Relaxed surfaces of Ta (Pm-3n)

Miller indices refer to the conventional cell with roughly a = 5.3 Å. A slab's termination, or an adsorbate's site, needn't be the most stable one. Unless it was free, the lattice is the bulk crystal's, which may come from another functional.

A (311) slab (Ta112), relaxed in r2SCAN:
112
Lattice="12.9562 0 0 -4.3187 14.3236 0 0 0 26.0636" pbc="T T F"
Ta 0.039 0.044 7.725
Ta -0.445 9.615 7.939
Ta 1.473 2.343 7.973
Ta 11.54 2.449 8.147
Ta 4.172 1.192 8.227
Ta 4.413 3.901 8.227
Ta 2.12 8.332 8.214
Ta 9.078 9.84 8.165
Ta 2.257 11.046 8.181
Ta 6.724 0.011 8.738
Ta 4.58 7.078 8.732
Ta 0.102 12.546 8.828
Ta 10.305 0.304 8.902
Ta 2.214 5.385 8.9
Ta 8.032 7.524 8.859
Ta 6.371 9.797 8.934
Ta 8.533 2.596 8.953
Ta 9.961 4.913 9.444
Ta 7.882 12.224 9.425
Ta 6.967 5.137 9.583
Ta 0.15 6.921 9.621
Ta 4.838 12.317 9.631
Ta -2.099 14.036 9.566
Ta -2.178 11.086 9.694
Ta -0.017 3.915 9.871
Ta -2.165 8.177 10.135
Ta 3.803 9.876 10.249
Ta 2.68 2.668 10.3
Ta 5.944 2.716 10.266
Ta 0.565 9.846 10.263
Ta 0.03 0.999 10.379
Ta 4.318 5.155 10.721
Ta 2.187 12.337 10.675
Ta 5.931 7.706 10.946
Ta 4.822 0.458 11.032
Ta 8.083 0.55 10.967
Ta 10.771 2.295 11.05
Ta 8.636 9.479 11.002
Ta 2.674 7.622 11.072
Ta 8.651 6.531 11.4
Ta 6.485 13.692 11.537
Ta 6.43 10.754 11.749
Ta 8.598 3.577 11.778
Ta -1.618 5.366 11.755
Ta -3.75 12.541 11.79
Ta -0.532 12.489 11.788
Ta 1.628 5.338 11.885
Ta 2.163 0.61 12.335
Ta -0.033 7.781 12.273
Ta -1.633 10.238 12.53
Ta 6.481 4.89 12.617
Ta 1.652 10.203 12.647
Ta 4.318 12.044 12.634
Ta 3.785 3.04 12.688
Ta 0.572 3.054 12.663
Ta 6.466 1.949 13.034
Ta 4.331 9.119 13.03
Ta 9.144 0.865 13.417
Ta 4.316 6.178 13.446
Ta 7.011 8.028 13.375
Ta 10.224 8.015 13.401
Ta 2.16 13.348 13.429
Ta 12.43 0.83 13.533
Ta 8.633 10.458 13.728
Ta 10.83 3.287 13.791
Ta 9.169 5.73 14.179
Ta 4.367 0.314 14.314
Ta -0.541 5.702 14.309
Ta 2.199 7.491 14.286
Ta -2.728 12.851 14.273
Ta 7.01 12.903 14.276
Ta -0.007 11.7 14.527
Ta 2.146 4.537 14.663
Ta 8.123 3.447 14.992
Ta 0.026 8.773 15.014
Ta 5.975 10.61 15.032
Ta 2.161 1.589 15.062
Ta 4.866 3.362 15.118
Ta 2.714 10.519 15.097
Ta 6.479 5.913 15.343
Ta 4.291 13.055 15.389
Ta -2.19 10.07 15.685
Ta 6.994 1.192 15.814
Ta 10.231 1.223 15.801
Ta 4.853 8.352 15.798
Ta 8.117 8.4 15.764
Ta 0.006 2.892 15.928
Ta -2.142 7.153 16.192
Ta 10.647 4.147 16.442
Ta 1.64 13.075 16.433
Ta -4.301 14.306 16.37
Ta 3.83 5.932 16.481
Ta 8.577 11.356 16.498
Ta 0.836 6.156 16.62
Ta -1.404 13.168 16.638
Ta 4.426 1.271 17.13
Ta 2.264 8.472 17.111
Ta 2.765 3.544 17.204
Ta 8.583 5.683 17.163
Ta 0.492 10.764 17.161
Ta 6.376 12.846 17.236
Ta 6.217 3.99 17.332
Ta 4.073 11.057 17.326
Ta 8.677 2.736 17.849
Ta 6.384 7.167 17.837
Ta 6.625 9.876 17.837
Ta 8.54 0.022 17.883
Ta 1.718 1.228 17.898
Ta -0.743 8.619 17.917
Ta 11.242 1.453 18.124
Ta 9.324 8.725 18.091
Ta -2.198 11.025 18.338
